Relaxed structures: Fm-3m PbSe(110) on Fm-3m Rb2TeCl6(110)

3 cells of PbSe(110) on 1 of Rb2TeCl6(110), with [1-1-2] along [1-10]; the film is strained by −4.7% and −4.7% in the plane and +4.5% along its normal. The learned potential PET-MAD placed the film on the substrate, for up to three pairs of terminations. DFT then relaxed up to 6 Å on each side of the interface, with the rest of the substrate held and the rest of the film rigid, and the same atoms of each slab alone.

The interface (36 Cl, 33 Pb, 12 Rb, 33 Se and 6 Te atoms), relaxed in r2SCAN+rVV10:
120
Lattice="7.1728 0 0 0 10.1438 0 0 0 60.48" pbc="T T F"
Cl 1.705 5.08 7.262
Cl 5.474 5.077 7.269
Te 3.587 5.075 8.916
Cl 3.583 2.522 9.007
Cl 3.588 7.625 9.019
Rb 0.001 2.741 9.237
Rb 0.001 7.406 9.251
Cl 1.772 0.004 10.77
Cl 5.395 0.006 10.773
Cl 1.826 5.071 10.834
Cl 5.346 5.067 10.834
Te 0 0.003 12.619
Rb 3.587 2.569 12.595
Rb 3.586 7.571 12.6
Cl 0.002 2.545 12.659
Cl 7.168 7.601 12.657
Cl 1.796 0 14.415
Cl 5.376 0 14.415
Cl 1.79 5.072 14.408
Cl 5.383 5.072 14.408
Rb 0 2.536 16.205
Cl 3.586 2.531 16.205
Te 3.586 5.072 16.205
Rb 0 7.608 16.205
Cl 3.586 7.612 16.205
Cl 1.796 0 17.995
Cl 5.376 0 17.995
Cl 1.79 5.072 18.001
Cl 5.383 5.072 18.001
Te 0 0 19.791
Cl 0 2.54 19.791
Rb 3.586 2.536 19.791
Cl 0 7.603 19.791
Rb 3.586 7.608 19.791
Cl 1.796 0 21.587
Cl 5.376 0 21.587
Cl 1.79 5.072 21.581
Cl 5.383 5.072 21.581
Cl 3.648 2.497 23.243
Rb 0.063 2.387 23.429
Te 3.605 5.086 23.362
Cl 3.597 7.59 23.367
Rb 7.168 7.62 23.409
Cl 1.729 5.03 25.168
Cl 5.383 5.094 25.186
Cl 1.471 9.887 25.214
Cl 5.111 9.694 26.063
Rb 3.351 2.304 26.413
Cl 7.012 2.394 26.922
Rb 3.264 7.242 27.22
Te 7.04 0.03 27.614
Cl 0.075 7.436 28.315
Cl 2.41 0.283 28.691
Cl 4.295 4.278 28.72
Se 5.905 0.453 29.807
Pb 5.94 5.646 30.585
Pb 3.507 2.351 30.694
Se 1.106 3.803 30.747
Se 3.546 7.334 30.802
Pb 1.176 8.899 30.922
Pb 7.104 2.184 32.773
Se 4.788 3.969 32.813
Pb 2.322 5.546 32.789
Se 2.357 0.543 32.941
Pb 4.738 8.963 32.858
Se 7.083 7.231 32.981
Se 1.074 3.782 35.064
Se 3.58 7.352 35.075
Pb 3.561 2.208 35.196
Pb 5.926 5.576 35.197
Pb 1.13 8.986 35.193
Se 5.917 0.513 35.298
Se 2.335 0.515 37.407
Pb 7.117 2.205 37.407
Se 4.726 3.896 37.407
Pb 2.335 5.587 37.407
Se 7.117 7.277 37.407
Pb 4.726 8.968 37.407
Se 5.922 0.515 39.676
Pb 3.531 2.205 39.676
Se 1.14 3.896 39.676
Pb 5.922 5.587 39.676
Se 3.531 7.277 39.676
Pb 1.14 8.968 39.676
Se 2.335 0.515 41.946
Pb 7.117 2.205 41.946
Se 4.726 3.896 41.946
Pb 2.335 5.587 41.946
Se 7.117 7.277 41.946
Pb 4.726 8.968 41.946
Se 5.922 0.515 44.215
Pb 3.531 2.205 44.215
Se 1.14 3.896 44.215
Pb 5.922 5.587 44.215
Se 3.531 7.277 44.215
Pb 1.14 8.968 44.215
Se 2.335 0.515 46.485
Pb 7.117 2.205 46.485
Se 4.726 3.896 46.485
Pb 2.335 5.587 46.485
Se 7.117 7.277 46.485
Pb 4.726 8.968 46.485
Se 5.922 0.514 48.643
Se 1.14 3.896 48.643
Se 3.531 7.277 48.643
Pb 3.533 2.208 48.654
Pb 5.924 5.589 48.654
Pb 1.142 8.97 48.654
Se 2.34 0.513 51.142
Pb 7.121 2.206 51.146
Se 4.731 3.894 51.142
Pb 2.34 5.587 51.146
Se 7.122 7.276 51.142
Pb 4.731 8.968 51.146
Se 5.927 0.514 53.169
Pb 3.531 2.211 53.154
Se 1.145 3.895 53.169
Pb 5.921 5.592 53.154
Se 3.536 7.276 53.169
Pb 1.14 8.973 53.154

The strained slab of Fm-3m PbSe(110) alone (33 Pb and 33 Se atoms), relaxed in r2SCAN+rVV10:
66
Lattice="7.1728 0 0 0 10.1438 0 0 0 35.84" pbc="T T F"
Se 5.966 0.507 6.697
Pb 3.565 2.209 6.718
Se 1.187 3.884 6.704
Pb 5.954 5.587 6.715
Se 3.576 7.27 6.703
Pb 1.171 8.97 6.721
Se 2.378 0.508 8.73
Pb 7.157 2.198 8.724
Se 4.769 3.89 8.729
Pb 2.379 5.581 8.726
Se 7.16 7.268 8.73
Pb 4.772 8.966 8.723
Se 5.961 0.509 11.22
Pb 3.572 2.204 11.21
Se 1.179 3.888 11.22
Pb 5.963 5.583 11.211
Se 3.571 7.273 11.219
Pb 1.18 8.965 11.21
Se 2.372 0.511 13.381
Pb 7.154 2.202 13.381
Se 4.763 3.892 13.381
Pb 2.372 5.583 13.381
Se 7.154 7.274 13.381
Pb 4.763 8.964 13.381
Se 5.959 0.511 15.65
Pb 3.568 2.202 15.65
Se 1.177 3.892 15.65
Pb 5.959 5.583 15.65
Se 3.568 7.274 15.65
Pb 1.177 8.964 15.65
Se 2.372 0.511 17.92
Pb 7.154 2.202 17.92
Se 4.763 3.892 17.92
Pb 2.372 5.583 17.92
Se 7.154 7.274 17.92
Pb 4.763 8.964 17.92
Se 5.959 0.511 20.189
Pb 3.568 2.202 20.189
Se 1.177 3.892 20.189
Pb 5.959 5.583 20.189
Se 3.568 7.274 20.189
Pb 1.177 8.964 20.189
Se 2.372 0.511 22.459
Pb 7.154 2.202 22.459
Se 4.763 3.892 22.459
Pb 2.372 5.583 22.459
Se 7.154 7.274 22.459
Pb 4.763 8.964 22.459
Se 5.959 0.51 24.617
Pb 3.57 2.204 24.628
Se 1.177 3.892 24.617
Pb 5.961 5.585 24.628
Se 3.568 7.273 24.617
Pb 1.179 8.967 24.628
Se 2.377 0.509 27.116
Pb 7.158 2.202 27.12
Se 4.768 3.89 27.116
Pb 2.377 5.583 27.12
Se 7.159 7.272 27.116
Pb 4.768 8.964 27.12
Se 5.964 0.51 29.143
Pb 3.568 2.207 29.128
Se 1.182 3.891 29.143
Pb 5.958 5.588 29.128
Se 3.573 7.272 29.143
Pb 1.177 8.969 29.128
